Relaxed structures from a DFT study of Mg on Mo's site at the 1/2⟨111⟩ 71° mixed dislocation in Mo (Im-3m)

They can include metastable forms and reference structures, such as a clean host or a free molecule. Learned potentials proposed many of the starting structures, and made any amorphous part.

The defect in the dipole's cell (MgMo608), relaxed in PBEsol with the first 411 atoms held:
609
Lattice="37.2058 0 -0.4518 1.2365 31.0146 0.4354 0 0 8.1315" pbc="T T T"
Mo 25.064 1.937 -0.149
Mo 32.927 1.933 -0.083
Mo 28.993 4.07 -0.117
Mo 36.82 4.25 -0.085
Mo 21.181 4.267 -0.144
Mo 25.13 6.333 -0.12
Mo 32.86 6.316 -0.112
Mo 17.371 6.608 -0.111
Mo 28.992 8.49 -0.117
Mo 36.648 8.634 -0.127
Mo 21.357 8.67 -0.1
Mo 13.905 9.036 0.001
Mo 17.725 11.089 -0.047
Mo 14.124 13.567 0.037
Mo 17.855 15.637 0.018
Mo 10.41 11.468 0.111
Mo 10.399 15.875 0.106
Mo 6.924 9.01 0.228
Mo 6.688 13.537 0.182
Mo 22.271 30.952 0.219
Mo 3.434 6.584 0.337
Mo 3.089 11.046 0.273
Mo 30.23 30.675 0.32
Mo 3.693 2.279 0.429
Mo 7.634 4.643 0.438
Mo 38.205 30.953 0.424
Mo 7.77 0.3 0.521
Mo 15.705 0.194 0.643
Mo 11.747 2.535 0.604
Mo 19.779 2.158 0.719
Mo 15.888 4.507 0.737
Mo 11.963 6.821 0.708
Mo 27.685 1.873 0.775
Mo 35.569 2.031 0.842
Mo 31.592 4.093 0.797
Mo 23.794 4.17 0.767
Mo 27.705 6.286 0.785
Mo 35.445 6.386 0.794
Mo 19.969 6.503 0.786
Mo 31.546 8.502 0.784
Mo 23.896 8.584 0.795
Mo 16.336 8.886 0.841
Mo 20.198 10.967 0.831
Mo 16.582 13.432 0.902
Mo 5.072 28.987 0.946
Mo 9.275 9.206 1.041
Mo 12.848 11.391 0.952
Mo 9.16 13.642 1.036
Mo 12.898 15.846 0.98
Mo 16.654 17.957 0.961
Mo 9.136 18.08 1.014
Mo 5.331 20.204 1.024
Mo 12.914 20.298 0.997
Mo 16.745 22.435 0.993
Mo 9.094 22.517 1.004
Mo 5.196 24.632 0.994
Mo 12.935 24.733 1.003
Mo 16.847 26.849 1.021
Mo 9.049 26.926 0.991
Mo 12.955 29.146 1.013
Mo 5.542 11.198 1.137
Mo 5.418 15.718 1.07
Mo 20.862 28.861 1.069
Mo 24.936 30.825 1.146
Mo 6.079 6.699 1.244
Mo 1.978 8.735 1.219
Mo 2.253 4.361 1.279
Mo 32.871 30.719 1.268
Mo 2.436 0.066 1.365
Mo 6.379 2.417 1.367
Mo 36.948 28.74 1.36
Mo 10.411 0.344 1.469
Mo 10.405 4.759 1.465
Mo 18.37 0.067 1.57
Mo 22.428 2.039 1.639
Mo 14.434 2.425 1.569
Mo 30.302 1.872 1.702
Mo 26.396 4.1 1.68
Mo 34.199 4.157 1.712
Mo 18.549 4.379 1.656
Mo 30.28 6.28 1.691
Mo 22.553 6.41 1.687
Mo 14.726 6.717 1.691
Mo 26.442 8.519 1.693
Mo 34.1 8.553 1.686
Mo 18.83 8.77 1.719
Mo 22.694 10.862 1.719
Mo 15.277 11.234 1.798
Mo 19.039 13.299 1.776
Mo 19.135 17.845 1.843
Mo 11.562 9.219 1.891
Mo 11.65 13.653 1.893
Mo 7.902 15.827 1.942
Mo 15.384 15.757 1.855
Mo 11.649 18.09 1.903
Mo 15.437 20.244 1.889
Mo 7.852 20.278 1.916
Mo 19.283 22.349 1.888
Mo 3.993 22.384 1.915
Mo 11.648 22.529 1.905
Mo 7.78 24.703 1.9
Mo 15.511 24.686 1.909
Mo 3.821 26.769 1.873
Mo 19.46 26.752 1.932
Mo 11.648 26.949 1.905
Mo 7.714 29.086 1.871
Mo 15.577 29.082 1.937
Mo 7.973 11.368 1.982
Mo 4.231 13.387 2.03
Mo 4.138 17.908 1.959
Mo 23.527 28.731 1.992
Mo 0.83 6.478 2.149
Mo 4.482 8.855 2.097
Mo 0.609 10.919 2.105
Mo 27.591 30.718 2.084
Mo 1.02 2.149 2.216
Mo 4.919 4.491 2.198
Mo 8.834 6.815 2.218
Mo 35.532 30.827 2.206
Mo 5.109 0.192 2.293
Mo 9.07 2.532 2.331
Mo 13.05 0.301 2.416
Mo 17.114 2.289 2.507
Mo 13.177 4.653 2.495
Mo 25.064 1.937 2.562
Mo 32.927 1.933 2.628
Mo 28.993 4.07 2.593
Mo 36.82 4.25 2.625
Mo 21.181 4.267 2.567
Mo 25.13 6.333 2.59
Mo 32.86 6.316 2.599
Mo 17.371 6.608 2.6
Mo 28.992 8.49 2.594
Mo 36.648 8.634 2.584
Mo 21.357 8.67 2.61
Mo 13.905 9.036 2.712
Mo 17.725 11.089 2.663
Mo 14.124 13.567 2.748
Mo 17.855 15.637 2.729
Mo 2.414 28.87 2.735
Mo 10.41 11.467 2.822
Mo 10.399 15.875 2.816
Mo 6.629 18.014 2.839
Mo 14.158 18.044 2.789
Mo 17.947 20.157 2.78
Mo 10.383 20.311 2.812
Mo 6.541 22.465 2.813
Mo 14.199 22.5 2.805
Mo 18.088 24.609 2.811
Mo 10.36 24.739 2.807
Mo 6.441 26.862 2.786
Mo 14.244 26.919 2.819
Mo 10.339 29.147 2.796
Mo 6.924 9.01 2.939
Mo 6.688 13.537 2.893
Mo 18.212 28.98 2.86
Mo 22.271 30.952 2.93
Mo 3.434 6.584 3.047
Mo 3.089 11.046 2.983
Mo 30.23 30.675 3.031
Mo 3.693 2.279 3.139
Mo 7.634 4.643 3.148
Mo 38.205 30.953 3.135
Mo 7.77 0.3 3.232
Mo 11.747 2.535 3.315
Mo 15.705 0.194 3.353
Mo 19.779 2.158 3.43
Mo 15.888 4.507 3.448
Mo 11.963 6.821 3.419
Mo 27.685 1.873 3.485
Mo 31.592 4.093 3.508
Mo 23.794 4.17 3.477
Mo 27.705 6.286 3.495
Mo 35.445 6.386 3.505
Mo 19.969 6.503 3.497
Mo 31.546 8.502 3.495
Mo 23.896 8.584 3.505
Mo 20.198 10.967 3.542
Mo 35.569 2.031 3.553
Mo 16.336 8.886 3.552
Mo 16.582 13.432 3.612
Mo 12.848 11.391 3.662
Mo 9.16 13.642 3.746
Mo 12.898 15.846 3.691
Mo 16.654 17.957 3.672
Mo 9.136 18.08 3.725
Mo 5.331 20.204 3.735
Mo 12.914 20.298 3.707
Mo 16.745 22.435 3.704
Mo 9.094 22.517 3.714
Mo 5.196 24.632 3.704
Mo 12.935 24.733 3.714
Mo 16.847 26.849 3.732
Mo 9.049 26.926 3.701
Mo 5.072 28.987 3.657
Mo 12.955 29.146 3.724
Mo 9.274 9.205 3.752
Mo 5.542 11.198 3.848
Mo 5.418 15.718 3.78
Mo 20.862 28.861 3.78
Mo 1.978 8.735 3.929
Mo 24.936 30.825 3.857
Mo 2.253 4.361 3.99
Mo 6.079 6.699 3.954
Mo 32.871 30.719 3.978
Mo 2.436 0.066 4.075
Mo 6.379 2.417 4.078
Mo 36.948 28.74 4.071
Mo 10.411 0.344 4.179
Mo 10.405 4.759 4.176
Mo 18.37 0.067 4.28
Mo 22.428 2.039 4.349
Mo 14.434 2.425 4.279
Mo 30.302 1.872 4.413
Mo 26.396 4.1 4.39
Mo 34.199 4.157 4.423
Mo 18.549 4.379 4.367
Mo 30.28 6.28 4.402
Mo 22.553 6.41 4.398
Mo 14.726 6.717 4.402
Mo 26.442 8.519 4.404
Mo 34.1 8.553 4.396
Mo 18.83 8.77 4.429
Mo 22.694 10.862 4.429
Mo 15.277 11.234 4.509
Mo 19.039 13.299 4.487
Mo 11.562 9.219 4.602
Mo 11.65 13.653 4.603
Mo 15.384 15.757 4.565
Mo 19.135 17.845 4.553
Mo 11.649 18.09 4.613
Mo 15.437 20.244 4.6
Mo 7.852 20.278 4.627
Mo 19.283 22.349 4.599
Mo 3.993 22.384 4.626
Mo 11.648 22.529 4.616
Mo 7.78 24.703 4.61
Mo 15.511 24.686 4.619
Mo 3.821 26.769 4.584
Mo 19.46 26.752 4.642
Mo 11.648 26.949 4.616
Mo 7.714 29.086 4.581
Mo 15.577 29.082 4.647
Mo 7.973 11.368 4.693
Mo 4.231 13.387 4.741
Mo 7.902 15.827 4.653
Mo 4.138 17.908 4.669
Mo 23.527 28.731 4.703
Mo 4.482 8.855 4.808
Mo 0.609 10.919 4.816
Mo 27.591 30.718 4.794
Mo 1.02 2.149 4.926
Mo 4.919 4.491 4.909
Mo 0.83 6.478 4.86
Mo 8.834 6.815 4.928
Mo 35.532 30.827 4.917
Mo 5.109 0.192 5.004
Mo 9.07 2.532 5.041
Mo 13.05 0.301 5.126
Mo 17.114 2.289 5.218
Mo 13.177 4.653 5.205
Mo 25.064 1.937 5.272
Mo 32.927 1.933 5.338
Mo 28.993 4.07 5.304
Mo 36.82 4.25 5.336
Mo 21.181 4.267 5.277
Mo 25.13 6.333 5.301
Mo 32.86 6.316 5.309
Mo 17.371 6.608 5.31
Mo 28.992 8.49 5.304
Mo 36.648 8.634 5.294
Mo 21.357 8.67 5.321
Mo 13.905 9.036 5.422
Mo 17.725 11.089 5.374
Mo 17.855 15.637 5.439
Mo 2.414 28.87 5.445
Mo 10.41 11.467 5.532
Mo 14.124 13.567 5.459
Mo 10.399 15.875 5.527
Mo 14.158 18.044 5.5
Mo 17.947 20.157 5.49
Mo 10.383 20.311 5.522
Mo 6.541 22.465 5.524
Mo 14.199 22.5 5.516
Mo 18.088 24.609 5.522
Mo 10.36 24.739 5.518
Mo 6.441 26.862 5.497
Mo 14.244 26.919 5.529
Mo 10.339 29.147 5.507
Mo 6.924 9.01 5.649
Mo 6.688 13.537 5.603
Mo 6.629 18.014 5.55
Mo 18.212 28.98 5.57
Mo 22.271 30.952 5.64
Mo 3.089 11.046 5.694
Mo 30.23 30.675 5.741
Mo 3.693 2.279 5.85
Mo 3.434 6.584 5.758
Mo 38.205 30.953 5.845
Mo 7.77 0.3 5.942
Mo 7.634 4.642 5.859
Mo 11.747 2.535 6.025
Mo 15.705 0.194 6.064
Mo 19.779 2.158 6.14
Mo 11.963 6.821 6.129
Mo 27.685 1.873 6.196
Mo 31.592 4.093 6.218
Mo 23.794 4.17 6.188
Mo 15.888 4.507 6.158
Mo 27.705 6.286 6.206
Mo 35.445 6.386 6.215
Mo 19.969 6.503 6.207
Mo 31.546 8.502 6.205
Mo 23.896 8.584 6.216
Mo 35.569 2.031 6.263
Mo 16.336 8.886 6.262
Mo 20.198 10.967 6.252
Mo 16.582 13.432 6.323
Mo 12.848 11.39 6.373
Mo 12.898 15.846 6.401
Mo 16.654 17.957 6.382
Mo 9.136 18.08 6.435
Mo 5.331 20.204 6.445
Mo 12.914 20.298 6.418
Mo 16.745 22.435 6.415
Mo 9.094 22.517 6.425
Mo 5.196 24.632 6.415
Mo 12.935 24.733 6.424
Mo 16.847 26.849 6.442
Mo 9.049 26.926 6.412
Mo 5.072 28.987 6.367
Mo 12.955 29.146 6.434
Mo 9.274 9.206 6.463
Mo 9.16 13.642 6.457
Mo 5.418 15.718 6.491
Mo 20.862 28.861 6.49
Mo 1.978 8.735 6.64
Mo 5.542 11.198 6.558
Mo 24.936 30.826 6.567
Mo 2.253 4.361 6.7
Mo 6.079 6.699 6.665
Mo 32.871 30.719 6.689
Mo 2.436 0.066 6.786
Mo 6.379 2.417 6.789
Mo 36.948 28.74 6.781
Mo 10.411 0.344 6.89
Mo 10.405 4.758 6.887
Mo 18.37 0.067 6.991
Mo 14.434 2.425 6.99
Mo 30.302 1.872 7.124
Mo 22.428 2.039 7.06
Mo 26.396 4.1 7.101
Mo 34.199 4.157 7.134
Mo 18.549 4.379 7.078
Mo 30.28 6.28 7.113
Mo 22.553 6.41 7.109
Mo 14.726 6.717 7.113
Mo 26.442 8.519 7.115
Mo 34.1 8.553 7.107
Mo 18.83 8.77 7.14
Mo 22.694 10.862 7.14
Mo 15.277 11.234 7.22
Mo 19.039 13.299 7.198
Mo 11.562 9.219 7.313
Mo 11.65 13.653 7.314
Mo 15.384 15.757 7.276
Mo 19.135 17.845 7.264
Mo 11.649 18.09 7.324
Mo 15.437 20.244 7.311
Mo 7.852 20.278 7.338
Mo 19.283 22.349 7.31
Mo 3.993 22.384 7.337
Mo 11.648 22.529 7.327
Mo 7.78 24.703 7.321
Mo 15.511 24.686 7.33
Mo 3.821 26.769 7.295
Mo 11.648 26.949 7.327
Mo 7.714 29.086 7.292
Mo 7.973 11.368 7.404
Mo 7.902 15.827 7.364
Mo 4.138 17.908 7.38
Mo 19.46 26.752 7.353
Mo 23.527 28.731 7.413
Mo 15.577 29.082 7.358
Mo 4.482 8.855 7.519
Mo 0.609 10.919 7.527
Mo 4.231 13.387 7.452
Mo 27.591 30.718 7.504
Mo 1.02 2.149 7.637
Mo 4.919 4.491 7.62
Mo 0.83 6.478 7.571
Mo 8.834 6.815 7.639
Mo 35.532 30.827 7.627
Mo 5.109 0.192 7.715
Mo 13.05 0.301 7.837
Mo 9.07 2.532 7.752
Mo 17.114 2.289 7.929
Mo 13.177 4.653 7.916
Mo 14.158 18.044 8.211
Mo 17.947 20.157 8.201
Mo 10.383 20.311 8.233
Mo 6.541 22.465 8.235
Mo 14.199 22.5 8.227
Mo 18.088 24.609 8.233
Mo 10.36 24.739 8.229
Mo 6.441 26.862 8.208
Mo 14.244 26.919 8.24
Mo 2.414 28.87 8.156
Mo 10.339 29.147 8.218
Mo 6.629 18.014 8.261
Mo 18.212 28.98 8.281
Mo 36.503 13.111 -0.171
Mo 32.789 10.74 -0.128
Mo 25.203 10.773 -0.101
Mo 28.991 12.93 -0.115
Mo 21.506 13.174 -0.054
Mo 32.738 15.189 -0.148
Mo 25.26 15.265 -0.067
Mo 28.977 17.328 -0.089
Mo 21.603 17.721 0.012
Mo 25.365 19.787 0
Mo 21.811 22.248 0.07
Mo 25.915 24.3 0.094
Mo 22.092 26.639 0.132
Mo 2.949 15.581 0.201
Mo 26.206 28.595 0.219
Mo 30.235 26.258 0.322
Mo 34.261 28.602 0.422
Mo 34.561 24.32 0.545
Mo 35.221 15.301 0.719
Mo 31.47 17.4 0.738
Mo 35.101 19.821 0.652
Mo 31.362 21.772 0.729
Mo 27.727 10.719 0.792
Mo 35.309 10.816 0.764
Mo 31.505 12.938 0.775
Mo 23.986 13.062 0.827
Mo 27.744 15.172 0.807
Mo 27.823 19.63 0.818
Mo 20.32 15.509 0.894
Mo 24.062 17.588 0.888
Mo 24.306 22.133 0.949
Mo 20.444 20.052 0.957
Mo 1.458 22.284 1.022
Mo 20.672 24.516 1.002
Mo 1.183 26.657 0.961
Mo 1.666 17.775 1.082
Mo 28.651 24.21 1.079
Mo 24.752 26.513 1.051
Mo 1.772 13.242 1.158
Mo 28.894 28.484 1.184
Mo 33.007 26.376 1.353
Mo 37.558 19.973 1.52
Mo 37.207 24.434 1.453
Mo 37.69 15.439 1.59
Mo 33.953 17.474 1.613
Mo 33.711 22.019 1.562
Mo 30.257 10.708 1.688
Mo 26.48 12.97 1.713
Mo 34.012 13.004 1.659
Mo 30.245 15.138 1.687
Mo 30.233 19.547 1.711
Mo 22.787 15.382 1.77
Mo 26.516 17.454 1.754
Mo 22.916 19.93 1.835
Mo 26.734 21.985 1.794
Mo 23.27 24.41 1.9
Mo 27.461 26.372 2.006
Mo 31.57 28.487 2.167
Mo 31.809 24.193 2.28
Mo 35.725 26.529 2.3
Mo 36.157 22.162 2.399
Mo 36.505 13.109 2.538
Mo 36.409 17.635 2.467
Mo 32.675 19.651 2.519
Mo 32.788 10.737 2.581
Mo 25.204 10.776 2.609
Mo 28.99 12.929 2.593
Mo 32.735 15.197 2.556
Mo 25.26 15.261 2.641
Mo 28.989 17.357 2.608
Mo 29.083 21.812 2.607
Mo 21.506 13.175 2.656
Mo 21.601 17.718 2.72
Mo 25.374 19.786 2.699
Mo 2.823 20.099 2.845
Mo 21.809 22.25 2.779
Mo 25.915 24.304 2.804
Mo 2.605 24.54 2.802
Mo 22.092 26.64 2.843
Mo 2.95 15.581 2.911
Mo 26.207 28.593 2.93
Mo 30.235 26.257 3.033
Mo 34.262 28.601 3.133
Mo 34.561 24.323 3.259
Mo 35.219 15.3 3.433
Mo 35.089 19.821 3.364
Mo 27.727 10.717 3.504
Mo 35.309 10.815 3.476
Mo 31.507 12.938 3.488
Mo 23.984 13.061 3.54
Mo 27.746 15.178 3.519
Mo 31.483 17.367 3.462
Mo 27.786 19.63 3.546
Mo 31.364 21.824 3.46
Mo 20.321 15.509 3.605
Mo 24.061 17.591 3.6
Mo 20.446 20.051 3.669
Mo 24.307 22.131 3.661
Mo 1.459 22.285 3.734
Mo 20.672 24.515 3.713
Mo 1.183 26.657 3.672
Mo 1.666 17.774 3.795
Mo 28.675 24.187 3.792
Mo 24.75 26.514 3.762
Mo 1.771 13.243 3.869
Mo 28.895 28.484 3.895
Mo 33.011 26.383 4.059
Mo 37.552 19.973 4.227
Mo 37.207 24.434 4.163
Mo 37.69 15.438 4.299
Mo 33.954 17.483 4.315
Mo 33.72 22.011 4.265
Mo 30.257 10.708 4.397
Mo 26.482 12.974 4.421
Mo 34.014 13 4.367
Mo 30.237 15.138 4.389
Mo 30.229 19.547 4.355
Mo 22.787 15.383 4.48
Mo 26.517 17.444 4.456
Mo 22.91 19.931 4.543
Mo 26.744 21.994 4.498
Mo 23.27 24.411 4.61
Mo 27.464 26.365 4.712
Mo 31.572 28.487 4.879
Mo 31.831 24.216 4.992
Mo 35.724 26.529 5.012
Mo 36.158 22.164 5.112
Mo 36.408 17.632 5.179
Mo 32.639 19.651 5.248
Mo 32.789 10.739 5.294
Mo 25.204 10.776 5.321
Mo 28.991 12.928 5.306
Mo 36.503 13.11 5.251
Mo 32.737 15.192 5.269
Mo 29.002 17.39 5.332
Mo 29.085 21.758 5.337
Mo 21.505 13.174 5.367
Mo 25.258 15.263 5.354
Mo 21.601 17.719 5.433
Mo 25.362 19.787 5.411
Mo 21.81 22.249 5.492
Mo 25.915 24.302 5.518
Mo 2.605 24.541 5.513
Mo 2.95 15.58 5.622
Mo 2.825 20.1 5.557
Mo 22.091 26.64 5.553
Mo 26.208 28.595 5.641
Mo 30.236 26.258 5.744
Mo 34.262 28.603 5.844
Mo 34.562 24.318 5.969
Mo 35.218 15.303 6.14
Mo 35.098 19.822 6.064
Mo 27.726 10.72 6.213
Mo 35.311 10.812 6.186
Mo 31.505 12.94 6.196
Mo 23.987 13.063 6.249
Mo 27.742 15.169 6.223
Mo 31.496 17.339 6.159
Mo 27.743 19.622 6.241
Mo 31.374 21.853 6.155
Mo 20.321 15.51 6.315
Mo 24.062 17.588 6.308
Mo 20.44 20.052 6.38
Mo 24.308 22.131 6.369
Mo 1.456 22.283 6.443
Mo 20.672 24.515 6.423
Mo 1.182 26.656 6.382
Mo 1.664 17.776 6.504
Mo 28.68 24.195 6.481
Mo 24.752 26.513 6.472
Mo 1.77 13.242 6.579
Mo 28.894 28.483 6.604
Mo 33.007 26.377 6.775
Mo 37.549 19.972 6.939
Mo 37.208 24.434 6.873
Mo 37.691 15.437 7.009
Mo 33.955 17.48 7.029
Mo 33.716 22.007 6.979
Mo 30.257 10.707 7.108
Mo 26.484 12.977 7.132
Mo 34.011 13.007 7.079
Mo 30.241 15.138 7.104
Mg 30.231 19.55 7.099
Mo 22.786 15.382 7.191
Mo 26.515 17.451 7.172
Mo 26.739 21.982 7.212
Mo 22.919 19.929 7.255
Mo 23.269 24.411 7.32
Mo 27.464 26.368 7.421
Mo 31.571 28.486 7.59
Mo 31.804 24.201 7.721
Mo 35.723 26.528 7.723
Mo 36.156 22.161 7.823
Mo 36.408 17.633 7.89
Mo 32.719 19.645 7.956
Mo 29.073 21.841 8.042
Mo 2.605 24.54 8.224
Mo 2.829 20.1 8.266
